Relaxed structures from a DFT study of the aqueous cleavage of the Si-N bond of Si(OH)F2-NHSiH3 (a cluster model of silicon nitride) by HF2⁻; 3 further explicit waters

They can include metastable forms and fragments. Learned potentials proposed many of the starting structures.

The reactants' complex (4 F, 12 H, 1 N, 4 O and 2 Si atoms, charge -1, singlet), relaxed in B3LYP-D4 in a continuum of water:
23
pbc="F F F"
O -2.526 -0.454 -0.932
Si -2.143 0.995 -0.361
F -3.457 1.509 0.419
F -2.018 2.092 -1.539
N -0.745 1.082 0.565
Si 0.371 2.398 0.775
F -0.375 -3.18 0.885
F 0.222 -1.24 1.956
O 1.561 -0.481 -1.815
O -0.644 -2.107 -1.593
O 2.529 -0.739 0.733
H -0.101 -2.27 1.409
H -0.475 0.212 1.055
H 1.457 2.392 -0.239
H -0.367 3.678 0.652
H 0.985 2.29 2.119
H 1.944 -0.502 -0.901
H 1.242 0.427 -1.928
H 2.964 0.024 1.14
H -1.794 -1.098 -1.22
H 0.166 -1.547 -1.701
H 1.712 -0.894 1.266
H -0.509 -2.587 -0.745

The products' complex (4 F, 12 H, 1 N, 4 O and 2 Si atoms, charge -1, singlet), relaxed in B3LYP-D4 in a continuum of water:
23
pbc="F F F"
O -0.352 -1.68 0.453
Si -0.731 -1.345 2.027
F 0.873 -0.904 2.405
F -2.345 -1.759 1.745
N 1.473 1.599 0.812
Si 0.051 2.432 0.257
F -1.209 0.159 2.484
F -0.655 -2.499 3.19
O 1.888 -0.725 -0.756
O 0.353 -0.276 -3.052
O -1.893 -1.147 -1.716
H 2.303 2.177 0.951
H 1.361 0.98 1.619
H 0.481 3.345 -0.831
H -0.645 3.241 1.295
H -0.912 1.441 -0.274
H -2.468 -0.397 -1.502
H 1.845 0.152 -0.294
H 1.436 -0.571 -1.618
H -0.499 -0.582 -2.651
H 0.542 -1.409 0.118
H -1.415 -1.351 -0.872
H 0.515 -0.881 -3.791

An intermediate (4 F, 12 H, 1 N, 4 O and 2 Si atoms, charge -1, singlet), relaxed in B3LYP-D4 in a continuum of water:
23
pbc="F F F"
O -1.681 0.691 0.304
Si -0.307 1.409 0.927
F -0.525 2.429 2.206
F -0.523 2.728 -0.136
N 1.296 1.107 0.295
Si 2.549 0.245 1.14
F -0.072 0.118 2.05
F -0.024 -2.783 -0.762
O -2.17 -1.983 0.758
O 0.627 -0.743 -1.834
O -1.767 0.374 -2.395
H -1.834 0.6 -1.432
H 1.637 1.828 -0.343
H 2.744 0.688 2.544
H 3.815 0.501 0.403
H 2.308 -1.219 1.142
H 0.271 -1.896 -1.229
H -1.406 -2.351 0.264
H -2.04 -2.277 1.673
H 0.906 -0.111 -1.122
H -0.213 -0.345 -2.191
H -1.74 1.225 -2.857
H -1.852 -0.236 0.596

An intermediate (4 F, 12 H, 1 N, 4 O and 2 Si atoms, charge -1, singlet), relaxed in B3LYP-D4 in a continuum of water:
23
pbc="F F F"
O 0.366 -0.219 -2.206
Si 1.299 -1.19 -1.293
F 0.696 -2.576 -0.658
F 2.838 -0.776 -0.888
N 0.772 -0.347 0.397
Si 1.729 -0.727 1.872
F 1.874 -2.039 -2.621
F -1.059 1.774 -1.535
O -3.196 0.807 -0.495
O -1.958 -1.136 0.956
O 0.704 2.603 0.152
H -0.191 0.546 -1.867
H -0.226 -0.595 0.57
H 2.182 -2.13 1.803
H 0.85 -0.526 3.045
H 2.872 0.206 1.918
H -3.597 1.49 0.064
H -2.384 1.235 -0.899
H 0.265 2.953 0.941
H -2.122 -1.976 0.502
H -2.47 -0.461 0.439
H 0.785 0.687 0.292
H -0.032 2.398 -0.491
